Relaxed structures: R-3m CdCl2(0001) on Ibam SiS2(110)

12 cells of CdCl2(0001) on 5 of SiS2(110), with [41-50] along [1-13]; the film is strained by +1.6% and −2.3% in the plane and +0.7% along its normal. The learned potential PET-MAD placed the film on the substrate, for up to three pairs of terminations. DFT then relaxed up to 6 Å on each side of the interface, with the rest of the substrate held and the rest of the film rigid, and the same atoms of each slab alone.

The interface (48 Cd, 96 Cl, 80 S and 40 Si atoms), relaxed in r2SCAN+rVV10:
264
Lattice="-8.2868 -5.5059 0 11.0491 -11.0119 0 0 0 56" pbc="T T F"
S 2.759 -13.888 7.464
S -0.003 -8.382 7.464
S 5.522 -8.382 7.464
S -2.765 -2.876 7.464
S 2.76 -2.876 7.464
S -0.004 -11.992 8.696
S 5.52 -11.992 8.696
S -2.766 -6.486 8.696
S 2.758 -6.486 8.696
S -0.004 -0.98 8.696
Si 1.38 -13.575 9.058
Si 4.139 -13.576 9.06
Si 6.904 -13.575 9.058
Si -4.148 -8.07 9.06
Si -1.383 -8.069 9.058
Si 1.377 -8.07 9.06
Si 4.142 -8.069 9.058
Si 6.901 -8.07 9.06
Si -1.386 -2.564 9.06
Si 1.38 -2.564 9.058
S -2.764 -9.66 9.398
S 2.76 -9.66 9.398
S 8.285 -9.66 9.398
S -5.526 -4.154 9.398
S -0.002 -4.154 9.398
S 2.759 -13.256 10.651
S -5.528 -7.75 10.651
S -0.003 -7.75 10.651
S 5.521 -7.75 10.651
S -2.766 -2.244 10.651
S 0 -11.245 12.336
S 5.524 -11.245 12.336
S -2.762 -5.739 12.336
S 2.762 -5.739 12.336
S 0 -0.233 12.336
S -2.762 -9.3 13.48
S 2.762 -9.3 13.48
S 8.287 -9.3 13.48
S -5.524 -3.793 13.48
S 0 -3.793 13.48
Si -1.381 -10.864 13.915
Si 1.381 -10.864 13.915
Si 4.143 -10.864 13.915
Si 6.906 -10.864 13.915
Si 9.668 -10.864 13.915
Si -6.906 -5.358 13.915
Si -4.143 -5.358 13.915
Si -1.381 -5.358 13.915
Si 1.381 -5.358 13.915
Si 4.143 -5.358 13.915
S 2.762 -12.428 14.349
S 8.287 -12.428 14.349
S -5.524 -6.922 14.349
S 0 -6.922 14.349
S 5.524 -6.922 14.349
S 2.762 -15.988 15.493
S 0 -10.482 15.493
S 5.524 -10.482 15.493
S -2.762 -4.976 15.493
S 2.762 -4.976 15.493
S 5.524 -14.072 17.147
S -2.762 -8.566 17.147
S 2.762 -8.566 17.147
S 8.287 -8.566 17.147
S 0 -3.06 17.147
S 2.762 -12.127 18.29
S 8.287 -12.127 18.29
S -5.524 -6.621 18.29
S 0 -6.621 18.29
S 5.525 -6.621 18.29
Si 1.381 -13.691 18.725
Si 4.143 -13.691 18.725
Si 6.906 -13.691 18.725
Si -4.143 -8.185 18.725
Si -1.381 -8.185 18.725
Si 1.381 -8.185 18.725
Si 4.143 -8.185 18.725
Si 6.906 -8.185 18.725
Si -1.381 -2.679 18.725
Si 1.381 -2.679 18.725
S 2.762 -15.255 19.16
S 0 -9.749 19.16
S 5.524 -9.749 19.16
S -2.762 -4.243 19.16
S 2.762 -4.243 19.16
S 0 -13.304 20.304
S 5.524 -13.308 20.303
S -2.762 -7.803 20.305
S 2.763 -7.802 20.305
S 0.001 -2.294 20.304
S 8.354 -11.313 21.914
S 0.029 -5.826 21.947
S 2.716 -11.341 21.961
S -5.526 -5.826 21.981
S 5.575 -5.812 22.013
S 5.512 -9.424 23.089
S -2.751 -3.889 23.148
S 2.796 -14.88 23.226
S 2.802 -3.886 23.174
S 0.028 -9.4 23.311
Si 4.159 -11.023 23.499
Si 6.921 -10.981 23.459
Si -4.118 -5.48 23.546
Si -1.353 -5.453 23.53
Si 1.403 -5.454 23.537
Si -1.366 -10.983 23.637
Si 1.402 -11.007 23.612
Si 9.681 -10.953 23.551
Si -6.88 -5.464 23.594
Si 4.164 -5.479 23.577
S 5.567 -12.582 23.858
S 0.009 -12.565 24.039
S -2.718 -7.037 23.958
S 2.764 -7.041 23.968
S 0.004 -1.512 24.008
S 2.846 -10.724 25.147
S 8.244 -10.604 25.078
S 0.021 -5.057 25.103
S -2.78 -10.661 25.195
S -5.467 -5.145 25.155
Cl 1.56 -12.84 28.143
Cl 5.252 -11.879 28.09
Cl 6.166 -8.228 28.103
Cl -3.976 -7.298 28.095
Cl 3.372 -5.464 28.099
Cl -3.036 -3.634 28.114
Cl 0.622 -2.72 28.131
Cl -1.153 -10.034 28.157
Cl 2.444 -9.1 28.173
Cl -0.295 -6.434 28.21
Cl -6.796 -4.531 28.193
Cl 8.968 -10.979 28.258
Cd 5.866 -14.016 29.541
Cd 3.1 -11.266 29.529
Cd -3.347 -9.433 29.518
Cd -0.577 -12.195 29.553
Cd 6.774 -10.353 29.58
Cd 4.027 -7.59 29.557
Cd -6.116 -6.69 29.561
Cd -2.444 -5.775 29.577
Cd 1.253 -4.85 29.579
Cd -1.499 -2.12 29.628
Cd 2.175 -14.932 29.718
Cd 0.336 -8.523 29.703
Cl 3.75 -13.358 31.031
Cl 7.381 -12.503 31.023
Cl 0.976 -10.688 31.037
Cl 4.638 -9.735 30.996
Cl -1.853 -7.913 31.042
Cl 5.563 -6.054 30.981
Cl -4.572 -5.144 30.996
Cl -0.889 -4.247 31.034
Cl 2.811 -3.313 30.994
Cl 8.286 -8.798 31.053
Cl 1.911 -6.955 31.052
Cl 0.065 -0.593 31.074
Cl 2.127 -14.987 33.978
Cl 5.81 -14.069 33.978
Cl -0.635 -12.234 33.978
Cl 3.048 -11.316 33.978
Cl 6.731 -10.399 33.978
Cl -3.398 -9.481 33.978
Cl 0.285 -8.563 33.978
Cl 3.968 -7.646 33.978
Cl -6.16 -6.728 33.978
Cl -2.477 -5.81 33.978
Cl 1.206 -4.893 33.978
Cl -1.556 -2.14 33.978
Cd 3.67 -13.449 35.425
Cd 7.353 -12.532 35.425
Cd 0.908 -10.696 35.425
Cd 4.591 -9.779 35.425
Cd 8.274 -8.861 35.425
Cd -1.855 -7.943 35.425
Cd 1.828 -7.026 35.425
Cd 5.511 -6.108 35.425
Cd -4.617 -5.19 35.425
Cd -0.934 -4.273 35.425
Cd 2.749 -3.355 35.425
Cd -0.013 -0.602 35.425
Cl 1.53 -12.829 36.873
Cl 5.213 -11.912 36.873
Cl 8.896 -10.994 36.873
Cl -1.232 -10.076 36.873
Cl 2.451 -9.159 36.873
Cl 6.134 -8.241 36.873
Cl -3.995 -7.323 36.873
Cl -0.312 -6.406 36.873
Cl 3.371 -5.488 36.873
Cl -6.757 -4.57 36.873
Cl -3.074 -3.653 36.873
Cl 0.609 -2.735 36.873
Cl 3.662 -13.457 39.81
Cl 7.345 -12.54 39.81
Cl 0.899 -10.704 39.81
Cl 4.582 -9.787 39.81
Cl 8.265 -8.869 39.81
Cl -1.863 -7.952 39.81
Cl 1.82 -7.034 39.81
Cl 5.503 -6.116 39.81
Cl -4.625 -5.199 39.81
Cl -0.942 -4.281 39.81
Cl 2.741 -3.363 39.81
Cl -0.021 -0.61 39.81
Cd 1.521 -12.838 41.257
Cd 5.204 -11.92 41.257
Cd 8.887 -11.002 41.257
Cd -1.241 -10.085 41.257
Cd 2.442 -9.167 41.257
Cd 6.125 -8.249 41.257
Cd -4.003 -7.332 41.257
Cd -0.32 -6.414 41.257
Cd 3.363 -5.496 41.257
Cd -6.765 -4.579 41.257
Cd -3.082 -3.661 41.257
Cd 0.601 -2.743 41.257
Cl 2.144 -14.97 42.704
Cl 5.827 -14.053 42.704
Cl -0.619 -12.217 42.704
Cl 3.064 -11.3 42.704
Cl 6.747 -10.382 42.704
Cl -3.381 -9.464 42.704
Cl 0.302 -8.547 42.704
Cl 3.985 -7.629 42.704
Cl -6.143 -6.712 42.704
Cl -2.46 -5.794 42.704
Cl 1.223 -4.876 42.704
Cl -1.539 -2.123 42.704
Cl 1.476 -12.875 45.64
Cl 5.159 -11.957 45.64
Cl 8.842 -11.04 45.64
Cl -1.286 -10.122 45.64
Cl 2.397 -9.204 45.64
Cl 6.08 -8.287 45.64
Cl -4.048 -7.369 45.64
Cl -0.365 -6.452 45.64
Cl 3.318 -5.534 45.64
Cl -6.811 -4.616 45.64
Cl -3.128 -3.699 45.64
Cl 0.555 -2.781 45.64
Cd 2.097 -15.01 47.082
Cd 5.78 -14.092 47.082
Cd -0.665 -12.257 47.082
Cd 3.018 -11.339 47.082
Cd 6.701 -10.421 47.082
Cd -3.427 -9.504 47.082
Cd 0.256 -8.586 47.082
Cd 3.939 -7.668 47.082
Cd -6.189 -6.751 47.082
Cd -2.506 -5.833 47.082
Cd 1.177 -4.915 47.082
Cd -1.586 -2.162 47.082
Cl 3.637 -13.474 48.534
Cl 7.32 -12.557 48.534
Cl 0.875 -10.721 48.534
Cl 4.558 -9.804 48.534
Cl 8.241 -8.886 48.534
Cl -1.887 -7.968 48.534
Cl 1.796 -7.051 48.534
Cl 5.478 -6.133 48.534
Cl -4.65 -5.215 48.534
Cl -0.967 -4.298 48.534
Cl 2.716 -3.38 48.534
Cl -0.046 -0.627 48.534

The strained slab of R-3m CdCl2(0001) alone (48 Cd and 96 Cl atoms), relaxed in r2SCAN+rVV10:
144
Lattice="-8.2868 -5.5059 0 11.0491 -11.0119 0 0 0 33.6" pbc="T T F"
Cl 1.558 -12.811 6.595
Cl 5.241 -11.892 6.595
Cl 8.925 -10.974 6.594
Cl -1.202 -10.056 6.595
Cl 2.48 -9.136 6.595
Cl 6.163 -8.222 6.595
Cl -3.966 -7.303 6.596
Cl -0.281 -6.387 6.593
Cl 3.4 -5.469 6.596
Cl -6.729 -4.55 6.594
Cl -3.045 -3.634 6.596
Cl 0.64 -2.714 6.594
Cd 2.179 -14.945 8.049
Cd 5.863 -14.027 8.045
Cd -0.581 -12.19 8.043
Cd 3.1 -11.272 8.043
Cd 6.784 -10.356 8.046
Cd -3.343 -9.439 8.046
Cd 0.339 -8.52 8.049
Cd 4.024 -7.603 8.047
Cd -6.107 -6.684 8.046
Cd -2.421 -5.768 8.046
Cd 1.258 -4.849 8.045
Cd -1.502 -2.097 8.046
Cl 3.723 -13.407 9.488
Cl 7.408 -12.491 9.49
Cl 0.96 -10.654 9.488
Cl 4.644 -9.738 9.489
Cl 8.327 -8.818 9.489
Cl -1.799 -7.902 9.491
Cl 1.883 -6.984 9.488
Cl 5.568 -6.068 9.49
Cl -4.56 -5.15 9.488
Cl -0.88 -4.231 9.491
Cl 2.802 -3.313 9.488
Cl 0.04 -0.56 9.491
Cl 2.135 -14.983 12.451
Cl 5.818 -14.066 12.451
Cl -0.627 -12.23 12.451
Cl 3.056 -11.313 12.451
Cl 6.739 -10.395 12.451
Cl -3.389 -9.477 12.451
Cl 0.294 -8.56 12.451
Cl 3.977 -7.642 12.451
Cl -6.152 -6.724 12.451
Cl -2.469 -5.807 12.451
Cl 1.214 -4.889 12.451
Cl -1.548 -2.136 12.451
Cd 3.678 -13.446 13.898
Cd 7.361 -12.528 13.898
Cd 0.916 -10.693 13.898
Cd 4.599 -9.775 13.898
Cd 8.282 -8.858 13.898
Cd -1.846 -7.94 13.898
Cd 1.837 -7.022 13.898
Cd 5.52 -6.105 13.898
Cd -4.609 -5.187 13.898
Cd -0.926 -4.269 13.898
Cd 2.757 -3.352 13.898
Cd -0.005 -0.599 13.898
Cl 1.538 -12.826 15.346
Cl 5.221 -11.908 15.346
Cl 8.904 -10.99 15.346
Cl -1.224 -10.073 15.346
Cl 2.459 -9.155 15.346
Cl 6.142 -8.237 15.346
Cl -3.986 -7.32 15.346
Cl -0.303 -6.402 15.346
Cl 3.38 -5.484 15.346
Cl -6.749 -4.567 15.346
Cl -3.066 -3.649 15.346
Cl 0.617 -2.732 15.346
Cl 3.67 -13.454 18.283
Cl 7.353 -12.536 18.283
Cl 0.908 -10.701 18.283
Cl 4.591 -9.783 18.283
Cl 8.274 -8.866 18.283
Cl -1.855 -7.948 18.283
Cl 1.828 -7.03 18.283
Cl 5.511 -6.113 18.283
Cl -4.617 -5.195 18.283
Cl -0.934 -4.277 18.283
Cl 2.749 -3.36 18.283
Cl -0.013 -0.607 18.283
Cd 1.53 -12.834 19.73
Cd 5.213 -11.916 19.73
Cd 8.896 -10.999 19.73
Cd -1.233 -10.081 19.73
Cd 2.45 -9.164 19.73
Cd 6.133 -8.246 19.73
Cd -3.995 -7.328 19.73
Cd -0.312 -6.41 19.73
Cd 3.371 -5.493 19.73
Cd -6.757 -4.575 19.73
Cd -3.074 -3.657 19.73
Cd 0.609 -2.74 19.73
Cl 2.152 -14.967 21.177
Cl 5.835 -14.049 21.177
Cl -0.61 -12.214 21.177
Cl 3.073 -11.296 21.177
Cl 6.756 -10.379 21.177
Cl -3.373 -9.461 21.177
Cl 0.31 -8.543 21.177
Cl 3.994 -7.626 21.177
Cl -6.135 -6.708 21.177
Cl -2.452 -5.79 21.177
Cl 1.231 -4.873 21.177
Cl -1.531 -2.12 21.177
Cl 1.484 -12.872 24.113
Cl 5.168 -11.954 24.113
Cl 8.851 -11.036 24.113
Cl -1.278 -10.119 24.113
Cl 2.405 -9.201 24.113
Cl 6.088 -8.283 24.113
Cl -4.04 -7.366 24.113
Cl -0.357 -6.448 24.113
Cl 3.326 -5.53 24.113
Cl -6.802 -4.613 24.113
Cl -3.119 -3.695 24.113
Cl 0.564 -2.777 24.113
Cd 2.106 -15.006 25.555
Cd 5.789 -14.088 25.555
Cd -0.657 -12.253 25.555
Cd 3.026 -11.335 25.555
Cd 6.709 -10.418 25.555
Cd -3.419 -9.5 25.555
Cd 0.264 -8.582 25.555
Cd 3.947 -7.665 25.555
Cd -6.181 -6.747 25.555
Cd -2.498 -5.83 25.555
Cd 1.185 -4.912 25.555
Cd -1.577 -2.159 25.555
Cl 3.645 -13.471 27.007
Cl 7.328 -12.553 27.007
Cl 0.883 -10.718 27.007
Cl 4.566 -9.8 27.007
Cl 8.249 -8.883 27.007
Cl -1.879 -7.965 27.007
Cl 1.804 -7.047 27.007
Cl 5.487 -6.13 27.007
Cl -4.641 -5.212 27.007
Cl -0.958 -4.294 27.007
Cl 2.725 -3.377 27.007
Cl -0.038 -0.624 27.007
